Relaxed surfaces of GeI2 (P-3m1)

Miller indices refer to the conventional cell with roughly a = 4.2 Å, c = 20.5 Å. A slab's termination, or an adsorbate's site, needn't be the most stable one. Unless it was free, the lattice is the bulk crystal's, which may come from another functional.

A (0001) slab (3 Ge and 6 I atoms), relaxed in r2SCAN+D4:
9
Lattice="4.2395 0 0 -2.1197 3.6715 0 0 0 31.759" pbc="T T F"
I 2.12 1.224 7.14
Ge 0 2.448 8.886
I 0 0 10.632
I 2.12 1.224 14.133
Ge 0 0 15.879
I 0 2.448 17.626
I 0 0 21.127
Ge 2.12 1.224 22.873
I 0 2.448 24.619

A (11-23) slab (18 Ge and 36 I atoms), relaxed in r2SCAN+D4:
54
Lattice="7.343 0 0 3.6715 21.9527 0 0 0 25.4417" pbc="T T F"
I 7.422 5.203 7.032
I 8.554 12.542 7.034
I 4.878 19.825 7.038
Ge 4.922 6.788 7.732
Ge 6.099 14.123 7.729
Ge 7.366 21.436 7.72
I 6.167 1.149 8.102
I 2.466 8.467 8.124
I 3.599 15.807 8.116
I 3.778 4.578 8.876
I 4.931 11.921 8.856
I 8.507 19.228 8.864
Ge 1.264 6.257 9.282
Ge 2.422 13.611 9.282
Ge 3.686 20.902 9.274
I 2.524 0.584 9.931
I 6.097 7.874 9.948
I 7.25 15.211 9.961
I 7.398 3.782 11.267
I 8.533 11.114 11.277
I 4.885 18.427 11.277
Ge 4.932 5.424 11.91
Ge 6.087 12.76 11.912
Ge 7.341 20.065 11.906
I 2.483 7.119 12.342
I 3.621 14.458 12.336
I 9.806 21.767 12.354
I 3.722 3.197 13.106
I 4.86 10.535 13.1
I 8.551 17.84 13.088
Ge 1.256 4.894 13.529
Ge 2.411 12.23 13.531
Ge 3.674 19.542 13.536
I 6.153 6.54 14.165
I 7.288 13.872 14.175
I 6.13 21.18 14.165
I 7.436 2.443 15.481
I 8.589 9.78 15.494
I 4.819 17.07 15.51
Ge 4.921 4.044 16.159
Ge 6.079 11.397 16.16
Ge 7.329 18.705 16.168
I 2.412 5.733 16.585
I 3.565 13.077 16.566
I 9.85 20.379 16.578
I 3.744 1.848 17.326
I 4.877 9.187 17.318
I 8.519 16.506 17.34
Ge 1.244 3.532 17.712
Ge 2.421 10.867 17.709
Ge 3.649 18.171 17.722
I 6.132 5.113 18.407
I 7.264 12.452 18.409
I 6.136 19.782 18.404

A (0 1 -1 11) slab (21 Ge and 42 I atoms), relaxed in r2SCAN+D4:
63
Lattice="4.2395 0 0 -2.1197 45.5251 0 0 0 28.6926" pbc="T T F"
I 0 7.145 7.148
I 0 37.639 7.276
I 2.12 24.756 8.107
I 2.12 10.3 8.77
I 2.12 40.759 8.976
Ge 2.12 7.556 9.055
Ge 2.12 38.005 9.193
Ge 0 22.679 9.333
I 0 27.971 9.788
I 2.12 20.898 10.139
I 0 13.748 10.421
Ge 2.12 26.083 10.597
I 0 44.144 10.645
Ge 0 10.6 11.037
Ge 0 41.013 11.237
I 0 7.817 11.453
I 2.12 31.216 11.636
I 0 38.217 11.585
I 0 24.085 11.709
I 2.12 17.022 12.098
I 0 1.886 12.343
Ge 2.12 14.09 12.479
Ge 0 29.266 12.601
Ge 2.12 44.47 12.716
I 2.12 11.04 13.032
I 2.12 41.419 13.253
I 0 34.428 13.423
I 2.12 27.383 13.488
I 0 20.277 13.832
I 2.12 5.121 14.053
Ge 0 17.302 14.224
Ge 2.12 32.497 14.346
Ge 2.12 2.167 14.468
I 0 14.348 14.64
I 0 44.716 14.86
I 2.12 37.611 15.204
I 0 30.566 15.269
I 2.12 23.575 15.439
I 0 8.429 15.661
Ge 2.12 20.523 15.977
Ge 0 35.728 16.091
Ge 0 5.378 16.214
I 2.12 17.583 16.349
I 0 2.446 16.594
I 0 40.909 16.983
I 0 26.777 17.108
I 2.12 33.778 17.056
I 2.12 11.652 17.239
Ge 0 23.981 17.455
Ge 2.12 8.869 17.656
I 0 20.849 18.048
Ge 2.12 38.911 18.095
I 2.12 5.721 18.272
I 2.12 44.096 18.554
I 0 37.023 18.905
Ge 0 42.315 19.36
Ge 2.12 26.989 19.5
Ge 0 11.913 19.638
I 2.12 24.235 19.717
I 0 9.168 19.923
I 2.12 40.238 20.585
I 0 27.355 21.417
I 2.12 12.324 21.544

A (21-30) slab (24 Ge and 48 I atoms), relaxed in r2SCAN+D4:
72
Lattice="11.2166 0 0 0 21.0114 0 0 0 25.8441" pbc="T T F"
I 2.315 8.831 7.193
I 4.723 19.312 7.634
Ge 4.86 6.893 7.816
I 7.252 5.318 8.017
I 7.103 15.78 8.068
Ge 7.254 0.167 8.295
I 9.629 8.731 8.471
I 9.653 1.8 8.551
Ge 9.633 13.914 8.752
Ge 0.816 7.367 8.889
I 0.809 19.353 8.911
I 0.825 12.325 8.991
I 3.346 5.216 9.336
I 3.191 15.753 9.376
Ge 3.208 20.736 9.356
I 5.581 8.7 9.777
Ge 5.589 14.371 9.806
I 5.762 1.795 9.871
Ge 8.127 6.95 10.199
I 8.014 19.357 10.216
I 8.129 12.257 10.297
Ge 10.522 0.111 10.66
I 10.375 15.735 10.686
I 10.342 5.231 10.928
Ge 1.689 13.99 11.097
I 1.499 8.76 11.235
I 1.532 1.83 11.434
I 3.895 19.287 11.661
Ge 4.188 6.878 11.935
I 3.913 12.255 11.864
I 6.292 15.796 12.124
I 6.386 5.218 12.237
Ge 6.573 0.101 12.384
I 8.842 8.744 12.657
I 8.782 1.766 12.758
Ge 8.973 13.916 12.86
Ge 11.057 7.096 12.984
I 0.031 19.245 13.086
I 11.187 12.268 13.188
Ge 2.24 20.91 13.46
I 2.427 15.793 13.607
I 2.521 5.215 13.72
Ge 4.625 14.134 13.909
I 4.9 8.757 13.98
I 4.918 1.724 14.183
I 7.281 19.181 14.41
I 7.314 12.251 14.609
Ge 7.124 7.021 14.747
I 9.688 15.78 14.916
I 9.655 5.277 15.158
Ge 9.508 20.901 15.184
I 0.684 8.755 15.547
I 0.799 1.655 15.628
Ge 0.686 14.062 15.645
Ge 3.224 6.641 16.038
I 3.051 19.217 15.973
I 3.232 12.312 16.067
Ge 5.605 0.275 16.488
I 5.622 5.259 16.468
I 5.467 15.796 16.508
I 8.004 1.658 16.933
I 7.988 8.686 16.853
Ge 7.997 13.644 16.955
Ge 10.397 7.097 17.092
I 10.376 19.211 17.293
I 10.4 12.28 17.373
Ge 1.559 20.844 17.549
I 1.71 5.232 17.776
I 1.561 15.694 17.827
Ge 3.953 14.119 18.028
I 4.09 1.699 18.21
I 6.498 12.181 18.651
